Relaxed structures from a DFT study of CH3I adsorbed on Al-terminated Al3Ti(110)

They can include metastable forms and reference structures, such as a clean host or a free molecule. Learned potentials proposed many of the starting structures, and made any amorphous part.

A slab (Al66CH3ITi18), relaxed in rev-vdW-DF2 with the first 48 atoms held:
89
Lattice="10.842 0 0 -2.7105 12.9145 0 0 0 25" pbc="T T F"
Al 1.355 2.152 6
Al 4.066 2.152 6
Al 6.776 2.152 6
Al 9.487 2.152 6
Al -1.355 6.457 6
Al 1.355 6.457 6
Al 4.066 6.457 6
Al 6.776 6.457 6
Al -1.355 10.762 6
Al 1.355 10.762 6
Al 4.066 10.762 6
Al 6.776 10.762 6
Al 0 0 7.355
Ti 2.711 0 7.355
Al 5.421 0 7.355
Ti 8.132 0 7.355
Ti 0 4.305 7.355
Al 2.71 4.305 7.355
Ti 5.421 4.305 7.355
Al 8.132 4.305 7.355
Al 0 8.61 7.355
Ti 2.711 8.61 7.355
Al 5.421 8.61 7.355
Ti 8.131 8.61 7.355
Al 1.355 2.152 8.71
Al 4.066 2.152 8.71
Al 6.776 2.152 8.71
Al 9.487 2.152 8.71
Al -1.355 6.457 8.71
Al 1.355 6.457 8.71
Al 4.066 6.457 8.71
Al 6.776 6.457 8.71
Al -1.355 10.762 8.71
Al 1.355 10.762 8.71
Al 4.066 10.762 8.71
Al 6.776 10.762 8.71
Ti 0 0 10.066
Al 2.711 0 10.066
Ti 5.421 0 10.066
Al 8.132 0 10.066
Al 0 4.305 10.066
Ti 2.71 4.305 10.066
Al 5.421 4.305 10.066
Ti 8.132 4.305 10.066
Ti 0 8.61 10.066
Al 2.711 8.61 10.066
Ti 5.421 8.61 10.066
Al 8.131 8.61 10.066
Al 1.355 2.153 11.411
Al 4.065 2.152 11.409
Al 6.775 2.151 11.407
Al 9.488 2.153 11.41
Al 1.355 6.458 11.4
Al 4.067 6.458 11.395
Al 6.777 6.457 11.408
Al 9.486 6.456 11.396
Al -1.355 10.762 11.41
Al 1.356 10.761 11.409
Al 4.065 10.762 11.409
Al 6.778 10.763 11.409
Ti 2.711 -0.001 12.785
Ti 8.132 0.001 12.785
Ti -0.002 4.312 12.782
Ti 5.421 4.303 12.778
Ti 2.716 8.605 12.778
Ti 8.133 8.609 12.781
Al 0.001 0.002 12.964
Al 2.707 4.311 12.977
Al 8.129 4.298 12.955
Al 0.005 8.597 12.971
Al 5.426 8.616 12.957
Al 2.712 12.913 12.962
Al 9.474 6.447 14.038
Al 4.082 6.457 14.029
Al 4.066 2.149 14.063
Al 1.354 2.156 14.064
Al 6.776 2.152 14.062
Al 9.49 2.157 14.062
Al 1.36 6.463 14.1
Al 6.777 6.457 14.059
Al -1.353 10.762 14.064
Al 1.358 10.759 14.061
Al 4.066 10.761 14.059
Al 6.779 10.762 14.063
H 3.073 8.506 16.459
I 1.236 6.668 17.092
C 2.807 8.118 17.45
H 3.637 7.588 17.924
H 2.386 8.893 18.096

A slab (Al66CH3ITi18), relaxed in rev-vdW-DF2 with the first 48 atoms held:
89
Lattice="10.842 0 0 -2.7105 12.9145 0 0 0 25" pbc="T T F"
Al 1.355 2.152 6
Al 4.066 2.152 6
Al 6.776 2.152 6
Al 9.487 2.152 6
Al -1.355 6.457 6
Al 1.355 6.457 6
Al 4.066 6.457 6
Al 6.776 6.457 6
Al -1.355 10.762 6
Al 1.355 10.762 6
Al 4.066 10.762 6
Al 6.776 10.762 6
Al 0 0 7.355
Ti 2.711 0 7.355
Al 5.421 0 7.355
Ti 8.132 0 7.355
Ti 0 4.305 7.355
Al 2.71 4.305 7.355
Ti 5.421 4.305 7.355
Al 8.132 4.305 7.355
Al 0 8.61 7.355
Ti 2.711 8.61 7.355
Al 5.421 8.61 7.355
Ti 8.131 8.61 7.355
Al 1.355 2.152 8.71
Al 4.066 2.152 8.71
Al 6.776 2.152 8.71
Al 9.487 2.152 8.71
Al -1.355 6.457 8.71
Al 1.355 6.457 8.71
Al 4.066 6.457 8.71
Al 6.776 6.457 8.71
Al -1.355 10.762 8.71
Al 1.355 10.762 8.71
Al 4.066 10.762 8.71
Al 6.776 10.762 8.71
Ti 0 0 10.066
Al 2.711 0 10.066
Ti 5.421 0 10.066
Al 8.132 0 10.066
Al 0 4.305 10.066
Ti 2.71 4.305 10.066
Al 5.421 4.305 10.066
Ti 8.132 4.305 10.066
Ti 0 8.61 10.066
Al 2.711 8.61 10.066
Ti 5.421 8.61 10.066
Al 8.131 8.61 10.066
Al 1.355 2.152 11.407
Al 4.064 2.153 11.395
Al 6.776 2.153 11.4
Al 9.487 2.151 11.397
Al 1.354 6.458 11.409
Al 4.066 6.458 11.408
Al 6.775 6.456 11.411
Al 9.486 6.457 11.41
Al -1.354 10.761 11.408
Al 1.356 10.762 11.409
Al 4.066 10.763 11.411
Al 6.775 10.763 11.409
Ti 8.134 0.007 12.782
Ti -0.002 4.304 12.781
Ti 5.415 4.299 12.778
Ti 2.71 8.612 12.785
Ti 8.131 8.608 12.785
Ti 0 12.912 12.779
Al 5.424 0.006 12.976
Al 2.706 4.311 12.957
Al 8.126 4.292 12.971
Al -0.001 8.608 12.962
Al 5.42 8.611 12.964
Al -2.708 12.908 12.956
Al 9.499 2.142 14.039
Al 4.048 2.152 14.029
Al 1.354 2.152 14.059
Al 6.771 2.157 14.099
Al 1.354 6.457 14.064
Al 4.065 6.456 14.058
Al 6.772 6.454 14.062
Al 9.484 6.457 14.063
Al -1.356 10.761 14.062
Al 1.355 10.759 14.062
Al 4.068 10.766 14.065
Al 6.773 10.766 14.061
H 5.059 4.198 16.462
I 6.882 2.344 17.089
C 5.308 3.791 17.45
H 4.47 3.253 17.899
H 5.72 4.552 18.117

A slab (Al66CH3ITi18), relaxed in rev-vdW-DF2 with the first 48 atoms held:
89
Lattice="10.842 0 0 -2.7105 12.9145 0 0 0 25" pbc="T T F"
Al 1.355 2.152 6
Al 4.066 2.152 6
Al 6.776 2.152 6
Al 9.487 2.152 6
Al -1.355 6.457 6
Al 1.355 6.457 6
Al 4.066 6.457 6
Al 6.776 6.457 6
Al -1.355 10.762 6
Al 1.355 10.762 6
Al 4.066 10.762 6
Al 6.776 10.762 6
Al 0 0 7.355
Ti 2.711 0 7.355
Al 5.421 0 7.355
Ti 8.132 0 7.355
Ti 0 4.305 7.355
Al 2.71 4.305 7.355
Ti 5.421 4.305 7.355
Al 8.132 4.305 7.355
Al 0 8.61 7.355
Ti 2.711 8.61 7.355
Al 5.421 8.61 7.355
Ti 8.131 8.61 7.355
Al 1.355 2.152 8.71
Al 4.066 2.152 8.71
Al 6.776 2.152 8.71
Al 9.487 2.152 8.71
Al -1.355 6.457 8.71
Al 1.355 6.457 8.71
Al 4.066 6.457 8.71
Al 6.776 6.457 8.71
Al -1.355 10.762 8.71
Al 1.355 10.762 8.71
Al 4.066 10.762 8.71
Al 6.776 10.762 8.71
Ti 0 0 10.066
Al 2.711 0 10.066
Ti 5.421 0 10.066
Al 8.132 0 10.066
Al 0 4.305 10.066
Ti 2.71 4.305 10.066
Al 5.421 4.305 10.066
Ti 8.132 4.305 10.066
Ti 0 8.61 10.066
Al 2.711 8.61 10.066
Ti 5.421 8.61 10.066
Al 8.131 8.61 10.066
Al 1.354 2.151 11.397
Al 4.066 2.153 11.4
Al 6.778 2.154 11.394
Al 9.487 2.152 11.408
Al -1.354 6.458 11.408
Al 1.356 6.457 11.41
Al 4.067 6.456 11.41
Al 6.776 6.457 11.409
Al -1.354 10.763 11.41
Al 1.355 10.763 11.411
Al 4.065 10.762 11.409
Al 6.775 10.761 11.407
Ti 2.708 0.007 12.782
Ti 0.002 4.304 12.781
Ti 5.427 4.3 12.778
Ti 2.711 8.609 12.785
Ti 8.132 8.611 12.785
Ti 5.422 12.912 12.778
Al 5.418 0.007 12.976
Al 2.715 4.292 12.971
Al 8.136 4.311 12.957
Al 0.001 8.611 12.964
Al 5.422 8.608 12.962
Al 8.129 12.908 12.955
Al 1.343 2.142 14.039
Al 6.793 2.152 14.028
Al 4.071 2.158 14.099
Al 9.488 2.152 14.059
Al -1.353 6.457 14.063
Al 1.357 6.457 14.064
Al 4.069 6.454 14.061
Al 6.777 6.456 14.059
Al -1.352 10.767 14.062
Al 1.354 10.766 14.064
Al 4.066 10.759 14.063
Al 6.776 10.762 14.062
H 5.78 4.207 16.448
I 3.966 2.35 17.094
C 5.528 3.813 17.441
H 6.368 3.288 17.904
H 5.107 4.582 18.093

A slab (Al66CH3ITi18), relaxed in rev-vdW-DF2 with the first 48 atoms held:
89
Lattice="10.842 0 0 -2.7105 12.9145 0 0 0 25" pbc="T T F"
Al 1.355 2.152 6
Al 4.066 2.152 6
Al 6.776 2.152 6
Al 9.487 2.152 6
Al -1.355 6.457 6
Al 1.355 6.457 6
Al 4.066 6.457 6
Al 6.776 6.457 6
Al -1.355 10.762 6
Al 1.355 10.762 6
Al 4.066 10.762 6
Al 6.776 10.762 6
Al 0 0 7.355
Ti 2.711 0 7.355
Al 5.421 0 7.355
Ti 8.132 0 7.355
Ti 0 4.305 7.355
Al 2.71 4.305 7.355
Ti 5.421 4.305 7.355
Al 8.132 4.305 7.355
Al 0 8.61 7.355
Ti 2.711 8.61 7.355
Al 5.421 8.61 7.355
Ti 8.131 8.61 7.355
Al 1.355 2.152 8.71
Al 4.066 2.152 8.71
Al 6.776 2.152 8.71
Al 9.487 2.152 8.71
Al -1.355 6.457 8.71
Al 1.355 6.457 8.71
Al 4.066 6.457 8.71
Al 6.776 6.457 8.71
Al -1.355 10.762 8.71
Al 1.355 10.762 8.71
Al 4.066 10.762 8.71
Al 6.776 10.762 8.71
Ti 0 0 10.066
Al 2.711 0 10.066
Ti 5.421 0 10.066
Al 8.132 0 10.066
Al 0 4.305 10.066
Ti 2.71 4.305 10.066
Al 5.421 4.305 10.066
Ti 8.132 4.305 10.066
Ti 0 8.61 10.066
Al 2.711 8.61 10.066
Ti 5.421 8.61 10.066
Al 8.131 8.61 10.066
Al 1.356 2.151 11.41
Al 4.065 2.152 11.409
Al 6.778 2.154 11.409
Al 9.487 2.152 11.41
Al -1.356 6.458 11.411
Al 1.355 6.457 11.409
Al 4.065 6.456 11.407
Al 6.777 6.458 11.409
Al -1.355 10.763 11.4
Al 1.357 10.763 11.395
Al 4.066 10.762 11.407
Al 6.775 10.761 11.397
Ti 8.133 -0.001 12.781
Ti 0.001 4.304 12.785
Ti 5.422 4.306 12.785
Ti 2.711 8.608 12.778
Ti 8.129 8.617 12.782
Ti 0.006 12.91 12.778
Al 5.426 0.006 12.957
Al 2.712 4.303 12.962
Al 8.132 4.306 12.964
Al -0.003 8.616 12.977
Al 5.418 8.603 12.955
Al -2.705 12.902 12.97
Al 1.372 10.762 14.029
Al 6.764 10.752 14.039
Al 1.358 2.148 14.061
Al 4.066 2.15 14.059
Al 6.779 2.152 14.064
Al 9.489 2.152 14.064
Al -1.357 6.461 14.064
Al 1.355 6.454 14.063
Al 4.066 6.457 14.062
Al 6.779 6.462 14.062
Al -1.35 10.768 14.1
Al 4.066 10.762 14.059
H 0.345 12.837 16.5
I -1.482 10.973 17.084
C 0.141 12.358 17.465
H 0.991 11.771 17.822
H 2.496 0.156 18.214

A slab (Al66CH3ITi18), relaxed in rev-vdW-DF2 with the first 48 atoms held:
89
Lattice="10.842 0 0 -2.7105 12.9145 0 0 0 25" pbc="T T F"
Al 1.355 2.152 6
Al 4.066 2.152 6
Al 6.776 2.152 6
Al 9.487 2.152 6
Al -1.355 6.457 6
Al 1.355 6.457 6
Al 4.066 6.457 6
Al 6.776 6.457 6
Al -1.355 10.762 6
Al 1.355 10.762 6
Al 4.066 10.762 6
Al 6.776 10.762 6
Al 0 0 7.355
Ti 2.711 0 7.355
Al 5.421 0 7.355
Ti 8.132 0 7.355
Ti 0 4.305 7.355
Al 2.71 4.305 7.355
Ti 5.421 4.305 7.355
Al 8.132 4.305 7.355
Al 0 8.61 7.355
Ti 2.711 8.61 7.355
Al 5.421 8.61 7.355
Ti 8.131 8.61 7.355
Al 1.355 2.152 8.71
Al 4.066 2.152 8.71
Al 6.776 2.152 8.71
Al 9.487 2.152 8.71
Al -1.355 6.457 8.71
Al 1.355 6.457 8.71
Al 4.066 6.457 8.71
Al 6.776 6.457 8.71
Al -1.355 10.762 8.71
Al 1.355 10.762 8.71
Al 4.066 10.762 8.71
Al 6.776 10.762 8.71
Ti 0 0 10.066
Al 2.711 0 10.066
Ti 5.421 0 10.066
Al 8.132 0 10.066
Al 0 4.305 10.066
Ti 2.71 4.305 10.066
Al 5.421 4.305 10.066
Ti 8.132 4.305 10.066
Ti 0 8.61 10.066
Al 2.711 8.61 10.066
Ti 5.421 8.61 10.066
Al 8.131 8.61 10.066
Al 1.356 2.151 11.399
Al 4.067 2.151 11.395
Al 6.777 2.153 11.407
Al 9.486 2.154 11.397
Al -1.354 6.457 11.409
Al 1.355 6.457 11.411
Al 4.065 6.457 11.409
Al 6.775 6.459 11.408
Al -1.354 10.763 11.411
Al 1.355 10.762 11.408
Al 4.067 10.762 11.409
Al 6.777 10.763 11.41
Ti 2.716 0.005 12.778
Ti 8.133 0 12.781
Ti -0.002 4.297 12.782
Ti 5.421 4.307 12.779
Ti 2.711 8.607 12.785
Ti 8.132 8.612 12.785
Al 0.005 0.012 12.97
Al 2.707 4.299 12.975
Al 8.129 4.311 12.955
Al 0.001 8.609 12.964
Al 5.422 8.611 12.962
Al 2.715 12.909 12.957
Al 4.083 2.153 14.029
Al 9.474 2.163 14.039
Al 1.36 2.147 14.097
Al 6.777 2.153 14.059
Al -1.352 6.453 14.061
Al 1.353 6.453 14.065
Al 4.066 6.46 14.062
Al 6.777 6.458 14.062
Al -1.351 10.766 14.063
Al 1.356 10.764 14.058
Al 4.067 10.763 14.064
Al 6.779 10.763 14.063
H 3.107 0.144 16.47
I 1.244 1.962 17.086
C 2.836 0.537 17.457
H 3.658 1.083 17.926
H -0.285 12.676 18.11
